Crystal record: Li5GaN2Te (P4/mmm)

The formula and the starting structure were drawn at random, so another structure may well be more stable.

The geometry is from LDA (VASP, 520 eV cutoff) under symmetry constraints. Single-point runs followed with the hybrid HSE06 (VASP) and rSCAN (VASP). Values from the machine-learned potential PET-OMat-S follow a separate relaxation.

Computing times, on virtual CPUs of a shared server
Method | k-points | One run
LDA (VASP) | 8×8×5 | 1.7 min on 1 CPU
rSCAN (VASP) | 8×8×5 | 4.2 min on 2 CPUs
HSE06 (VASP) | 5×5×3 | 7.1 min on 4 CPUs
PET-OMat-S | n/a | under 1 s on 1 CPU
One run is the wall time to compute the 9-atom cell from scratch, at fixed geometry with those k-points, plus any analysis of its bands, orbitals and charges, which differs between methods.

The HSE06 k-mesh misses a band edge, which was reached by a step of 0.34 eV along the LDA bands. Spin-orbit coupling is left out of the properties listed below, though the crystal holds Te.

The crystal is tetragonal (P4/mmm). Its primitive cell in extended XYZ format, in Å:
9
Lattice="4.2495 0 0 0 4.2495 0 0 0 7.3612" pbc="T T T"
Li 2.125 0 1.787
Li 0 2.125 1.787
Li 2.125 2.125 3.681
Li 0 2.125 5.574
Li 2.125 0 5.574
N 2.125 2.125 1.862
N 2.125 2.125 5.5
Ga 2.125 2.125 0
Te 0 0 0

Ga has 2 N at 1.86 and 4 Te at 3.00 Å.

Property | Method and value
Band gap (eV) | LDA gives 0.49, HSE06 gives 1.36, rSCAN gives 0.80
Formation energy (eV/atom) | LDA gives −0.617, PET-OMat-S gives −0.498
Volume per atom (Å³) | LDA gives 14.77, PET-OMat-S gives 16.12
Bulk modulus (GPa) | LDA gives 45, PET-OMat-S gives 37
Harmonic-mean hole mass (m_e) | LDA gives 0.54, rSCAN gives 0.61
Shear modulus (GPa) | LDA gives 26, PET-OMat-S gives 22

In LDA the gap is direct; the valence edge is mainly N p and Te p.

At 0 K, LDA finds no imaginary vibration at the zone centre.